Relaxed point defects in Na2MoTe4O12 (C2/c)

Each is one defect in a periodic cell, named by the atoms that it adds and removes. Nearby atoms may have rearranged, and its site needn't be the most stable one. Unless it was free, the lattice is the bulk crystal's, which may come from another functional.

O in place of one Mo atom (Mo5Na12O73Te24, charge +1, atomic moments summing to 0.8 μB), loosely relaxed in r2SCAN:
114
Lattice="-2.8698 0 10.953 8.679 -8.7125 -0.0543 8.679 8.7125 -0.0543" pbc="T T T"
O 1.156 0.154 0.354
Te 14.395 -1.877 0.683
Te 5.702 1.171 0.706
O 12.535 3.248 0.676
O 10.725 -5.719 0.84
Te 5.751 -5.112 0.827
Te 9.573 -4.091 0.823
O 12.652 -2.535 0.794
O 3.927 0.58 0.786
O 11.179 0.039 0.908
O 7.66 -4.477 0.998
O 2.732 -2.637 1.025
Te 10.067 1.651 1.002
Te 1.4 -1.346 1.317
O 8.678 -1.842 1.39
O 8.482 6.513 1.421
O 8.472 0.841 1.458
O 14.812 2.032 1.572
O 8.684 3.793 1.592
O 6.256 -0.468 1.696
O 6.314 5.192 1.79
O 5.371 -3.97 2.421
Na 4.155 4.281 2.435
O 10.176 -3.806 2.55
Na 4.433 -1.564 2.615
Mo 7.919 -0.868 2.631
Na 12.978 1.237 2.594
Na 11.436 -1.593 2.738
O 13.819 -0.92 2.684
O 10.725 2.007 2.722
O 5.162 2.076 2.711
Na 2.913 1.394 2.796
Mo 7.909 4.802 2.778
O 8.556 -6.987 2.884
O 2.064 -0.788 2.937
Na 11.571 4.165 3.034
O 8.119 -8.095 3.234
O 9.556 -0.573 3.644
O 7.206 -2.058 3.676
O 9.603 5.249 3.665
O 9.751 -6.589 3.798
O 7.29 3.674 3.935
O 7.365 0.711 3.964
O 7.352 6.478 3.984
O 7.477 -5.181 4.226
Te 5.947 -4.244 4.32
Te 14.449 -1.384 4.378
Te 5.83 1.629 4.41
O 4.683 -5.742 4.452
O 4.682 0.04 4.481
O 3.132 3.427 4.523
O 4.611 5.802 4.473
O 11.888 0.406 4.613
Te 10.025 -4.758 4.685
O 3.236 -2.521 4.679
Te 10.127 1.018 4.683
Te 1.467 -1.923 4.881
Te 13.013 1.913 6.146
O 11.214 -3.361 6.248
Te 4.366 -1.021 6.192
O 2.573 -0.456 6.224
O 11.228 2.472 6.207
Te 4.299 4.735 6.211
O 9.757 -5.785 6.391
O 9.805 -0.052 6.404
Te 8.623 -1.598 6.47
Te -0.088 1.357 6.51
O 9.906 5.659 6.496
Te 8.739 4.09 6.602
O 7.179 -3.713 6.866
O 7.066 -0.702 6.908
O 7.026 -6.525 7.007
O 7.327 2.037 7.045
O 7.167 4.962 6.967
O 7.401 7.719 6.975
O 4.951 6.323 7.146
O 4.84 -5.19 7.175
O 4.877 0.626 7.189
Na 11.671 -1.357 8.007
Na 2.913 1.607 8.044
Mo 6.523 -4.756 8.093
Na 3.044 -4.183 8.176
O 9.255 -2.006 8.189
O 3.676 -1.906 8.197
O 0.656 0.958 8.161
Mo 6.526 0.969 8.17
O 12.474 0.952 8.166
O 3.773 3.814 8.209
Mo 6.654 6.685 8.16
Na 1.419 -1.203 8.279
Na 10.176 1.478 8.337
Na 10.156 -4.198 8.394
O 9.418 3.787 8.376
O 8.118 -5.072 9.081
O 8.182 0.565 9.141
O 8.334 6.35 9.148
O 5.816 7.816 9.136
O 5.739 -3.635 9.167
O 5.83 2.083 9.298
O 5.928 -0.646 9.433
O 5.963 -6.368 9.52
O 6.022 5.097 9.458
Te 4.346 -1.488 9.9
O 3.19 0.093 9.939
Te 13.185 1.3 9.874
Te 4.458 4.227 9.913
O 3.286 -5.83 9.991
O 3.271 5.777 9.988
O 10.45 -0.51 10.142
Te 8.646 -1.043 10.163
Te -0.105 1.987 10.239
Te 8.839 4.714 10.227
O 1.648 2.7 10.301
O 2.05 -3.527 10.504

O in place of one Mo atom (Mo5Na12O73Te24, charge -1, atomic moments summing to 0.9 μB), loosely relaxed in r2SCAN:
114
Lattice="-2.8698 0 10.953 8.679 -8.7125 -0.0543 8.679 8.7125 -0.0543" pbc="T T T"
O 12.653 3.549 0.509
Te 14.45 -1.872 0.67
Te 5.744 1.059 0.689
O 11.085 -5.791 0.827
Te 5.922 -4.937 0.84
O 12.679 -2.459 0.788
O 3.976 0.444 0.753
Te 9.925 -4.192 0.887
O 11.231 0.076 0.933
O 2.618 -2.876 1.007
Te 1.392 -1.345 1.038
Te 10.068 1.653 0.998
O 8.298 -4.996 1.251
O 8.797 -7.876 1.401
O 8.659 -1.978 1.514
O 8.515 0.765 1.453
O 14.696 2.132 1.541
O 8.67 3.738 1.546
O 8.527 6.48 1.463
O 6.285 -0.55 1.71
O 6.302 5.213 1.757
O 8.217 -7.481 2.52
Na 4.252 4.293 2.546
O 10.61 -3.84 2.604
Na 4.398 -1.63 2.591
Na 12.992 1.26 2.632
O 5.307 -3.957 2.675
O 2.057 -0.918 2.74
Mo 7.939 -0.924 2.694
O 13.933 -0.874 2.65
Na 2.889 1.277 2.73
O 5.121 2.062 2.697
O 10.76 2.069 2.689
Mo 7.948 4.806 2.711
Na 11.525 -1.584 2.827
Na 11.604 4.267 2.848
O 7.938 -8.424 3.32
O 9.567 -0.585 3.678
O 9.59 5.186 3.67
O 7.201 -2.028 3.812
O 1.24 2.227 3.808
O 7.233 3.693 3.837
O 7.361 0.743 3.938
O 7.339 6.404 4.059
O 7.482 -5.215 4.188
O 13.222 -2.759 4.406
Te 14.498 -1.334 4.38
Te 5.816 1.645 4.389
O 4.734 -5.859 4.528
Te 9.996 -4.841 4.544
Te 5.943 -4.302 4.46
O 4.671 0.056 4.46
O 3.239 -2.515 4.608
O 11.897 0.372 4.589
Te 1.48 -1.889 4.734
Te 10.154 1.031 4.713
O 3.229 3.614 4.824
Te 4.369 -1.028 6.161
O 2.573 -0.475 6.196
Te 13.036 1.833 6.182
O 11.237 2.397 6.176
Te 4.193 4.846 6.193
O 9.706 -5.75 6.401
O 11.227 -3.083 6.426
O 9.798 -0.027 6.415
O 9.851 5.76 6.402
Te 8.645 -1.607 6.481
Te -0.072 1.381 6.459
Te 8.643 4.221 6.511
O 7.013 -6.53 6.927
O 7.082 -0.704 6.892
O 7.194 -3.755 6.994
O 7.257 2.041 7.03
O 7.129 5.131 6.987
O 7.298 7.914 7.021
O 4.825 -5.244 7.216
O 4.863 0.587 7.189
O 4.954 6.532 7.206
Na 11.606 -1.339 8.036
Na 2.902 1.589 8.028
Na 2.945 -4.192 8.11
O 3.772 -1.955 8.132
O 0.629 0.936 8.144
Mo 6.506 -4.849 8.154
O 9.23 -1.985 8.219
O 12.41 0.918 8.167
Mo 6.521 0.954 8.167
O 3.726 3.776 8.196
O 9.356 3.779 8.201
Mo 6.529 6.866 8.181
Na 10.125 -4.202 8.273
Na 1.425 -1.305 8.305
Na 10.132 1.555 8.316
O 8.162 -5.202 9.089
O 8.17 0.589 9.146
O 8.152 6.497 9.186
O 5.76 -3.76 9.285
O 5.792 2.036 9.308
O 5.996 -6.515 9.434
O 5.958 -0.707 9.433
O 5.825 7.959 9.357
O 5.94 5.157 9.461
O 3.34 -5.778 9.936
Te 4.386 -1.581 9.866
O 3.246 0.007 9.936
Te 13.12 1.325 9.862
Te 4.412 4.22 9.88
O 1.877 -3.101 10.04
O 3.2 5.758 9.97
O 10.467 -0.447 10.113
O 1.763 2.486 10.147
Te 8.682 -1.016 10.187
Te -0.013 1.879 10.161
Te 8.868 4.873 10.177

O in place of one Mo atom (Mo5Na12O73Te24, charge -3, atomic moments summing to 0.9 μB), loosely relaxed in r2SCAN:
114
Lattice="-2.8698 0 10.953 8.679 -8.7125 -0.0543 8.679 8.7125 -0.0543" pbc="T T T"
O 12.616 3.607 0.564
Te 14.468 -1.871 0.659
O 3.981 0.415 0.749
Te 5.74 1.047 0.673
O 11.193 -5.804 0.843
Te 5.874 -4.888 0.82
O 12.686 -2.44 0.787
Te 9.99 -4.218 0.906
O 11.239 0.063 0.933
O 2.589 -2.815 1.01
Te 10.09 1.656 0.995
Te 1.315 -1.255 1.06
O 8.43 -5.066 1.239
O 8.774 -8.137 1.341
O 14.689 2.147 1.445
O 8.662 -1.978 1.51
O 8.536 0.773 1.454
O 8.709 3.723 1.52
O 8.505 6.447 1.461
O 6.292 -0.56 1.704
O 6.304 5.198 1.736
O 8.14 -7.681 2.517
Na 4.369 -1.64 2.549
O 10.667 -3.86 2.641
O 13.957 -0.887 2.613
Na 13.058 1.297 2.63
Na 4.281 4.285 2.582
Mo 7.948 -0.924 2.69
Na 2.812 1.284 2.707
O 5.094 2.042 2.695
O 10.789 2.066 2.685
Mo 7.969 4.794 2.677
O 5.24 -3.939 2.761
O 2.06 -0.935 2.765
Na 11.603 4.297 2.784
Na 11.562 -1.595 2.871
O -0.696 0.072 3.463
O 9.577 -0.589 3.672
O 9.596 5.183 3.653
O 7.216 -2.013 3.822
O 7.226 3.651 3.765
O 7.355 0.748 3.928
O 1.276 2.19 3.951
O 7.334 6.315 4.088
O 7.486 -5.16 4.195
Te 14.578 -1.286 4.341
O 13.245 -2.69 4.415
Te 5.808 1.641 4.383
Te 5.92 -4.299 4.496
O 4.67 0.044 4.457
O 4.769 -5.899 4.562
Te 10.033 -4.849 4.572
O 3.228 -2.48 4.631
O 11.912 0.331 4.572
Te 1.456 -1.864 4.707
Te 10.188 1.023 4.718
O 3.297 3.681 4.836
Te 4.343 -1.044 6.146
O 11.267 2.363 6.149
O 2.563 -0.453 6.205
Te 13.072 1.807 6.227
Te 4.232 4.937 6.183
O 11.242 -3.046 6.431
O 9.805 -0.04 6.415
O 9.845 5.77 6.376
O 9.739 -5.712 6.478
Te 8.653 -1.625 6.481
Te -0.039 1.419 6.459
Te 8.619 4.248 6.472
O 7.042 -6.5 6.944
O 7.089 -0.727 6.892
O 7.211 -3.749 7.044
O 7.225 2.012 7.016
O 7.131 5.181 7.014
O 7.284 7.988 6.99
O 4.829 -5.243 7.231
O 4.858 0.567 7.191
O 4.948 6.618 7.17
Na 11.618 -1.306 8.03
Na 2.899 1.589 8.024
Na 2.889 -4.205 8.104
O 3.753 -1.981 8.127
O 9.353 3.731 8.096
Mo 6.502 -4.85 8.189
O 9.244 -1.997 8.218
O 0.631 0.937 8.158
Mo 6.509 0.933 8.167
O 12.411 0.945 8.161
O 3.721 3.757 8.197
Mo 6.535 6.945 8.178
Na 10.14 -4.206 8.275
Na 1.396 -1.315 8.313
Na 10.132 1.582 8.325
O 8.167 -5.197 9.126
O 8.161 0.57 9.145
O 8.087 6.596 9.195
O 5.754 -3.743 9.304
O 5.796 2.018 9.316
O 5.787 8.018 9.341
O 5.967 -6.491 9.443
O 5.938 -0.736 9.429
O 5.881 5.219 9.427
O 3.281 -5.743 9.874
Te 4.366 -1.615 9.859
O 3.241 -0.007 9.926
Te 13.064 1.386 9.9
Te 4.402 4.231 9.867
O 1.781 -3.056 9.963
O 3.153 5.739 9.961
O 10.464 -0.446 10.104
O 1.778 2.445 10.146
Te 8.686 -1.03 10.195
Te -0.014 1.862 10.171
Te 8.793 4.914 10.217

Na in place of one O atom (Mo6Na13O71Te24, charge +1), loosely relaxed in r2SCAN:
114
Lattice="-2.8698 0 10.953 8.679 -8.7125 -0.0543 8.679 8.7125 -0.0543" pbc="T T T"
Te 5.789 -4.69 0.749
O 12.702 -2.45 0.691
Te 14.498 -1.908 0.689
O 3.999 0.417 0.743
Te 5.758 1.066 0.654
O 12.711 3.362 0.792
O 11.247 -5.806 0.922
O 11.236 0.083 0.886
Te 10.012 1.609 0.918
O 11.222 5.841 0.915
Te 10.105 -4.232 0.996
Te 1.369 -1.306 1.049
O 8.474 0.694 1.354
O 8.501 6.502 1.437
O 8.532 -5.088 1.464
O 8.692 -2.042 1.519
O 8.66 3.758 1.528
O 8.659 -7.863 1.56
O 6.325 -6.362 1.713
O 6.298 -0.608 1.696
O 6.294 5.21 1.774
Na 12.997 1.344 2.314
Na 4.315 -1.52 2.543
Mo 7.911 -0.97 2.626
O 13.847 -0.89 2.648
Na 4.36 4.216 2.593
Mo 7.956 -6.767 2.706
O 10.774 -3.783 2.682
O 5.215 -3.696 2.677
Na 11.559 -1.576 2.734
O 2.044 -0.884 2.745
O 5.181 1.983 2.692
O 10.628 2.015 2.652
Mo 7.985 4.831 2.72
Na 11.566 4.263 2.825
Na 2.852 1.358 2.898
O 9.637 -0.537 3.572
O 9.567 -6.383 3.687
O 9.605 5.21 3.668
O 7.262 -2.057 3.823
O 7.198 -7.839 3.853
O 7.437 0.707 3.925
O 7.253 3.736 3.857
O 7.333 -5.103 4.02
O 7.412 6.52 3.96
Te 14.541 -1.306 4.341
O 4.54 -5.627 4.374
Te 5.846 -4.099 4.395
Te 5.859 1.587 4.389
O 4.742 -0.009 4.462
Te 9.937 1.089 4.537
O 4.694 5.84 4.484
O 3.253 -2.493 4.644
O 11.823 0.689 4.62
O 3.234 3.306 4.643
Te 10.156 -4.755 4.706
Te 1.49 -1.853 4.77
Te 12.831 1.98 5.882
O 11.26 -3.378 6.16
Te 4.392 -1.075 6.173
O 2.61 -0.487 6.218
Te 4.36 4.728 6.159
O 9.733 0.038 6.273
O 11.22 2.738 6.311
O 9.83 -5.77 6.411
Te 8.675 -1.592 6.449
O 9.825 5.759 6.41
Te -0.057 1.37 6.508
Te 8.698 4.165 6.476
O 7.094 -0.768 6.927
O 7.101 5.002 6.905
O 7.274 1.999 6.96
O 7.269 7.718 7.007
O 5.115 -5.238 7.099
O 7.375 -3.796 7.057
O 4.895 0.556 7.174
O 4.886 6.31 7.22
Na 6.068 -8.012 7.73
Na 2.91 1.549 7.949
Na 2.946 -4.238 8.037
O 9.399 -1.941 8.142
Na 11.695 -1.382 8.133
Mo 6.546 0.949 8.137
Mo 6.531 -4.765 8.223
O 3.765 -2.005 8.167
O 12.462 0.857 8.195
Na 10.14 1.544 8.215
O 3.745 3.781 8.16
O 9.314 3.781 8.205
Mo 6.574 6.597 8.172
Na 10.123 -4.241 8.289
Na 1.434 -1.323 8.274
O 0.626 0.903 8.258
O 8.17 -5.282 9.117
O 8.191 0.61 9.109
O 8.224 6.308 9.126
O 5.816 -3.667 9.341
O 5.814 2.054 9.264
O 5.844 7.745 9.276
O 5.93 -6.519 9.379
O 5.978 -0.687 9.434
O 6 5.007 9.441
O 3.239 -5.749 9.934
Te 4.417 -1.563 9.869
O 3.247 0.004 9.914
Te 12.999 1.387 9.906
Te 4.42 4.14 9.871
O 3.294 5.732 9.986
Te 8.759 -0.996 10.141
O 10.512 -0.359 10.095
O 1.823 -3.363 10.217
Te 0.024 1.805 10.207
O 1.803 2.438 10.176
Te 8.727 4.726 10.202

Na in place of one O atom (Mo6Na13O71Te24, charge +3), loosely relaxed in r2SCAN:
114
Lattice="-2.8698 0 10.953 8.679 -8.7125 -0.0543 8.679 8.7125 -0.0543" pbc="T T T"
Te 14.433 -1.839 0.621
Te 5.768 -4.781 0.733
O 12.667 -2.471 0.714
O 3.955 0.664 0.742
Te 5.806 1.109 0.749
O 12.704 3.253 0.747
O 11.245 -5.653 0.924
O 11.159 -0.039 0.907
Te 9.989 1.528 0.936
O 11.24 5.803 0.878
Te 9.99 -4.092 1.042
Te 1.388 -1.366 1.013
O 8.408 0.665 1.378
O 8.503 6.466 1.376
O 8.722 -7.833 1.549
O 8.52 -5.063 1.533
O 8.658 3.709 1.482
O 8.564 -2.088 1.585
O 6.349 -6.426 1.745
O 6.297 5.194 1.696
O 6.183 -0.532 1.755
Na 13.003 1.304 2.327
Na 4.332 4.292 2.522
Mo 7.914 4.802 2.604
Mo 7.968 -6.805 2.723
O 5.163 -3.815 2.714
O 10.717 -3.694 2.724
Na 4.319 -1.606 2.69
O 2.011 -0.977 2.75
Mo 7.848 -0.955 2.689
O 13.875 -0.908 2.657
O 10.619 1.916 2.666
O 5.228 2.045 2.672
Na 11.56 4.108 2.703
Na 11.577 -1.51 2.848
Na 2.898 1.372 2.837
O 9.549 -0.565 3.616
O 9.677 5.136 3.558
O 9.625 -6.426 3.7
O 7.267 3.728 3.811
O 7.322 -7.936 3.881
O 7.109 -1.99 3.858
O 7.483 6.48 3.903
O 7.382 0.731 3.981
O 7.331 -5.192 4.077
Te 14.613 -1.326 4.331
O 13.225 2.903 4.335
Te 5.783 -4.268 4.429
Te 5.856 1.707 4.407
O 4.607 0.177 4.511
O 3.306 3.332 4.467
O 4.798 5.806 4.49
Te 10.256 -4.73 4.637
Te 1.325 -2.008 4.627
Te 9.922 1.058 4.599
O 11.78 0.551 4.679
O 3.182 -2.267 4.839
Te 12.861 1.782 5.942
O 11.293 -3.422 6.073
Te 0.855 0.988 6.133
Te 4.319 -0.868 6.212
Te 4.423 4.718 6.169
O 9.648 0.026 6.307
O 9.708 5.704 6.312
O 11.301 2.649 6.354
O 1.467 2.75 6.407
Te 8.557 -1.597 6.468
O 2.521 -0.015 6.483
Te 8.626 4.08 6.472
O 7.282 7.586 6.849
O 6.992 -0.722 6.936
O 7.031 4.9 6.94
O 5.339 -5.408 7.025
O 7.312 2.026 7.017
O 7.214 -3.561 7.153
O 4.889 0.714 7.222
O 4.866 6.306 7.215
Na 6.767 -7.87 7.786
O 0.378 0.816 7.899
Na 2.929 -4.249 8.012
Na 11.643 -1.372 8.016
O 3.664 -1.888 8.131
O 9.345 -1.941 8.137
O 12.488 0.825 8.135
Mo 6.576 6.614 8.118
Mo 6.56 0.988 8.191
O 9.321 3.76 8.187
O 3.789 3.857 8.163
Mo 6.46 -4.65 8.282
Na 10.148 -4.226 8.287
Na 10.151 1.532 8.278
Na 3.077 1.674 8.262
Na 1.398 -1.343 8.437
O 8.096 -5.119 9.111
O 8.224 6.279 9.08
O 8.182 0.564 9.151
O 5.961 7.87 9.168
O 5.846 2.097 9.324
O 5.973 -6.487 9.373
O 5.546 -3.668 9.371
O 5.911 -0.662 9.447
O 5.987 5.119 9.489
Te 13.083 1.325 9.834
O 3.266 -5.84 9.938
Te 4.341 -1.534 9.86
Te 4.411 4.242 9.888
O 3.25 5.814 9.936
O 3.174 0.035 9.982
O 1.781 2.632 10.032
O 10.476 -0.451 10.147
Te 8.717 4.684 10.14
O 1.822 -3.426 10.182
Te 8.697 -1.079 10.151
Te 0.062 2.007 10.324

Na in place of one O atom (Mo6Na13O71Te24, charge +2, atomic moments summing to 0.7 μB), loosely relaxed in r2SCAN:
114
Lattice="-2.8698 0 10.953 8.679 -8.7125 -0.0543 8.679 8.7125 -0.0543" pbc="T T T"
Te 5.771 -4.706 0.732
O 12.685 -2.443 0.684
Te 14.476 -1.878 0.677
Te 5.78 1.086 0.7
O 3.974 0.527 0.756
O 12.701 3.329 0.759
O 11.221 -5.768 0.926
O 11.207 0.056 0.885
Te 9.989 1.586 0.91
O 11.229 5.836 0.894
Te 10.048 -4.171 1.021
Te 1.372 -1.325 1.036
O 8.441 0.676 1.348
O 8.499 6.487 1.405
O 8.524 -5.066 1.53
O 8.661 -2.067 1.545
O 8.636 3.741 1.504
O 8.667 -7.833 1.569
O 6.318 -6.377 1.718
O 6.251 -0.578 1.713
O 6.287 5.21 1.742
Na 12.977 1.321 2.288
Na 4.304 -1.554 2.577
Mo 7.886 -0.971 2.641
O 10.601 1.992 2.641
Na 4.37 4.241 2.604
Mo 7.921 -6.781 2.724
O 10.762 -3.765 2.702
O 5.194 -3.737 2.679
O 2.027 -0.911 2.744
O 13.829 -0.908 2.655
O 5.208 2.001 2.686
Mo 7.951 4.818 2.684
Na 11.554 -1.549 2.753
Na 11.553 4.223 2.787
Na 2.861 1.338 2.948
O 9.601 -0.544 3.575
O 9.609 5.177 3.628
O 9.54 -6.423 3.761
O 7.209 -2.037 3.826
O 7.243 3.726 3.838
O 7.198 -7.892 3.851
O 7.439 0.712 3.946
O 7.418 6.508 3.925
O 7.292 -5.148 4.061
Te 14.546 -1.329 4.339
O 4.503 -5.668 4.384
Te 5.792 -4.146 4.41
Te 5.863 1.61 4.395
O 4.715 0.038 4.469
Te 9.903 1.085 4.533
O 4.728 5.799 4.489
O 3.245 -2.502 4.648
O 11.787 0.66 4.626
O 3.249 3.289 4.561
Te 10.203 -4.73 4.67
Te 1.464 -1.933 4.721
Te 12.839 1.882 5.885
O 11.275 -3.415 6.122
Te 4.359 -1.019 6.187
O 2.575 -0.434 6.223
Te 4.393 4.716 6.179
O 9.687 0.065 6.268
Te 0.248 1.25 6.303
O 11.274 2.713 6.364
O 9.815 5.71 6.381
Te 8.638 -1.575 6.456
O 1.279 2.863 6.453
Te 8.682 4.121 6.477
O 7.065 -0.741 6.944
O 7.089 4.972 6.898
O 7.283 7.687 6.931
O 7.253 2.021 6.974
O 5.286 -5.339 7.088
O 7.339 -3.648 7.153
O 4.872 0.597 7.191
O 4.889 6.305 7.207
Na 6.328 -7.912 7.755
Na 2.948 -4.248 8.026
O 9.414 -1.906 8.132
Na 11.717 -1.361 8.115
O 0.572 0.817 8.094
Na 2.95 1.588 8.101
Mo 6.595 6.608 8.137
O 3.744 -1.979 8.174
O 12.549 0.85 8.169
Mo 6.534 0.966 8.154
Na 10.156 1.534 8.248
O 3.758 3.818 8.169
O 9.31 3.758 8.207
Mo 6.521 -4.682 8.286
Na 10.146 -4.21 8.297
Na 1.445 -1.371 8.294
O 8.164 -5.237 9.099
O 8.179 0.619 9.122
O 8.235 6.299 9.092
O 5.902 7.792 9.221
O 5.8 2.067 9.286
O 5.983 -6.484 9.442
O 5.726 -3.644 9.408
O 5.951 -0.667 9.447
O 6.004 5.052 9.447
O 3.26 -5.776 9.929
Te 4.389 -1.544 9.882
O 3.213 0.023 9.945
Te 13.053 1.379 9.886
Te 4.426 4.192 9.883
O 3.289 5.78 9.971
Te 8.74 -1.005 10.132
O 10.501 -0.363 10.113
O 1.8 2.509 10.124
O 1.817 -3.386 10.197
Te 8.717 4.708 10.172
Te 0.049 1.885 10.3

Na in place of one Te atom (Mo6Na13O72Te23, charge -3), loosely relaxed in r2SCAN:
114
Lattice="-2.8698 0 10.953 8.679 -8.7125 -0.0543 8.679 8.7125 -0.0543" pbc="T T T"
Te 5.675 1.125 0.445
Te 14.449 -1.926 0.617
Te 5.805 -4.767 0.723
O 12.674 -2.508 0.74
O 3.991 0.38 0.663
O 12.688 3.388 0.708
O 11.288 0.034 0.884
Te 10.106 -4.288 1.042
O 2.568 -2.827 0.96
Te 1.391 -1.262 1.029
Te 10.072 1.566 0.99
O 11.234 -5.737 1.102
O 8.549 0.658 1.447
O 8.531 6.53 1.418
O 8.468 -5.104 1.483
O 8.765 -2.058 1.488
O 8.672 -7.863 1.581
O 8.697 3.774 1.559
O 6.276 -6.382 1.741
O 6.31 5.2 1.737
O 6.373 -0.853 1.752
Na 4.334 -1.506 2.459
Na 4.283 4.2 2.506
Mo 7.901 -1.078 2.637
O 13.879 -0.89 2.606
Na 13.04 1.349 2.589
Mo 7.965 -6.741 2.706
O 5.206 -3.769 2.655
O 2.05 -0.866 2.737
Na 2.886 1.365 2.701
O 10.759 2.013 2.669
O 5.143 2.072 2.731
Mo 7.966 4.857 2.698
O 10.635 -3.733 2.802
Na 11.546 -1.564 2.805
Na 11.586 4.244 2.836
O 9.595 -6.379 3.682
O 9.624 -0.662 3.691
O 9.616 5.238 3.658
O 7.17 -7.813 3.83
O 7.358 -2.216 3.89
O 7.373 0.631 3.909
O 7.269 3.783 3.866
O 7.398 6.545 3.942
O 7.376 -5.097 3.998
Te 14.514 -1.282 4.327
Te 5.866 -4.115 4.389
O 4.659 0.004 4.45
Te 5.844 1.563 4.363
O 4.674 5.861 4.449
O 4.65 -5.679 4.471
O 3.231 -2.482 4.636
O 11.935 0.375 4.576
Te 10.11 -4.721 4.674
Te 10.147 0.905 4.671
O 3.215 3.395 4.696
Te 1.467 -1.861 4.752
O 11.245 -3.303 6.207
Te 4.357 -1.071 6.158
O 2.573 -0.477 6.221
Te 13.043 1.99 6.152
O 11.23 2.459 6.213
Te 4.325 4.771 6.155
O 9.826 -5.832 6.413
Te 8.612 -1.69 6.449
O 9.823 -0.118 6.407
O 9.812 5.763 6.387
Te 8.649 4.184 6.455
Te -0.075 1.365 6.563
O 7.096 -0.706 6.849
O 7.076 -6.374 6.936
O 7.092 -3.558 6.945
O 7.094 5.073 6.876
O 7.269 2.025 7.033
O 7.192 7.81 7.019
O 4.82 -5.161 7.207
O 4.877 0.56 7.171
O 4.853 6.393 7.185
Na 11.569 -1.339 7.947
Na 2.88 1.543 8.03
Na 2.921 -4.246 8.082
O 3.753 -2.034 8.119
Mo 6.529 0.912 8.143
O 12.467 0.894 8.132
O 3.766 3.766 8.118
Mo 6.59 -4.699 8.203
O 9.257 -2.056 8.182
O 0.592 0.869 8.201
O 9.296 3.783 8.172
Mo 6.479 6.738 8.186
Na 10.154 1.533 8.251
Na 10.163 -4.305 8.365
Na 1.442 -1.269 8.418
O 8.097 -4.9 9.065
O 8.187 0.541 9.112
O 8.159 6.394 9.128
O 5.663 -3.692 9.33
O 5.79 1.978 9.299
O 5.78 7.827 9.348
O 5.984 -0.766 9.379
O 5.926 5.073 9.356
O 6.02 -6.475 9.452
Te 4.43 -1.664 9.839
O 3.251 -0.085 9.818
Te 13.153 1.338 9.818
Te 4.393 4.104 9.856
O 3.187 5.661 9.948
O 3.24 -5.854 9.965
O 1.796 -3.298 10.108
Te 8.689 -1.079 10.144
O 10.479 -0.516 10.057
Na -0.056 1.855 10.161
O 2.362 2.516 10.185
Te 8.716 4.799 10.158

Na in place of one Te atom (Mo6Na13O72Te23, charge -2, atomic moments summing to 0.8 μB), loosely relaxed in r2SCAN:
114
Lattice="-2.8698 0 10.953 8.679 -8.7125 -0.0543 8.679 8.7125 -0.0543" pbc="T T T"
Te 14.444 -1.907 0.622
Te 5.638 0.933 0.591
Te 5.801 -4.776 0.722
O 12.666 -2.486 0.735
O 3.935 0.254 0.738
O 12.685 3.378 0.697
O 11.21 0.038 0.867
O 11.241 5.871 0.903
Te 10.108 -4.303 1.026
Te 1.383 -1.278 1.031
Te 10.04 1.609 0.964
O 11.236 -5.755 1.108
O 8.47 0.747 1.415
O 8.519 6.519 1.41
O 8.467 -5.103 1.48
O 8.693 -1.991 1.463
O 8.667 -7.859 1.581
O 8.695 3.779 1.558
O 6.273 -6.385 1.742
O 6.302 5.216 1.736
O 6.302 -0.678 1.758
Na 4.3 -1.567 2.502
Na 4.298 4.177 2.452
O 13.867 -0.895 2.619
Na 13.03 1.342 2.559
O 5.215 1.979 2.591
Mo 7.958 -6.746 2.71
O 5.19 -3.778 2.66
Mo 7.945 -0.992 2.655
Na 2.84 1.343 2.729
O 10.732 2.018 2.653
Mo 7.952 4.858 2.696
O 10.626 -3.715 2.775
Na 11.55 -1.563 2.795
O 2.023 -0.889 2.75
Na 11.566 4.235 2.826
O 9.604 -0.599 3.624
O 9.592 -6.382 3.683
O 9.603 5.227 3.662
O 7.172 -7.818 3.838
O 7.312 -2.122 3.832
O 7.232 3.772 3.844
O 7.403 6.542 3.942
O 7.37 -5.087 3.994
O 7.389 0.678 3.95
Te 14.522 -1.284 4.331
Te 5.834 1.583 4.328
Te 5.834 -4.153 4.392
O 4.664 0.027 4.435
O 4.643 -5.709 4.471
O 11.921 0.371 4.54
O 4.693 5.845 4.464
O 3.225 -2.478 4.64
O 3.239 3.383 4.649
Te 10.135 -4.734 4.668
Te 1.453 -1.867 4.748
Te 10.166 0.975 4.679
O 11.256 -3.316 6.196
Te 4.343 -1.054 6.16
O 2.566 -0.461 6.221
Te 13.071 1.952 6.165
O 11.245 2.411 6.195
Te 4.344 4.777 6.164
Te 8.61 -1.67 6.434
O 9.826 -0.106 6.37
Te 8.64 4.186 6.449
O 9.817 5.75 6.387
O 1.177 2.885 6.467
Te -0.029 1.36 6.581
O 7.088 -0.706 6.839
O 7.13 -3.592 6.923
O 7.09 5.086 6.874
O 7.106 -6.39 6.951
O 7.236 2.03 6.989
O 7.209 7.828 7.015
O 4.842 -5.188 7.2
O 4.865 0.564 7.179
O 4.859 6.398 7.188
Na 11.581 -1.317 7.939
Na 2.92 -4.249 8.058
O 3.744 -2.019 8.115
Mo 6.527 0.925 8.127
O 12.486 0.914 8.125
Na 2.926 1.53 8.139
Mo 6.634 -4.715 8.191
O 9.27 -2.04 8.151
O 0.638 0.892 8.232
O 3.745 3.761 8.177
O 9.293 3.768 8.159
Mo 6.498 6.754 8.18
Na 10.17 -4.239 8.314
Na 10.159 1.539 8.272
Na 1.453 -1.286 8.435
O 8.131 -4.921 9.068
O 8.184 0.548 9.085
O 8.168 6.397 9.122
O 5.683 -3.679 9.29
O 5.806 1.987 9.294
O 5.794 7.844 9.337
O 5.99 -0.769 9.376
O 5.943 5.09 9.364
O 6.032 -6.466 9.461
Te 4.484 -1.741 9.822
Te 13.165 1.342 9.828
O 3.27 -0.147 9.936
Te 4.418 4.136 9.889
O 3.255 -5.848 9.96
O 3.194 5.685 9.96
O 1.795 -3.31 10.1
Te 8.68 -1.063 10.13
O 10.464 -0.484 10.06
Na -0.09 1.817 10.193
Te 8.711 4.79 10.15
O 2.46 2.435 10.418
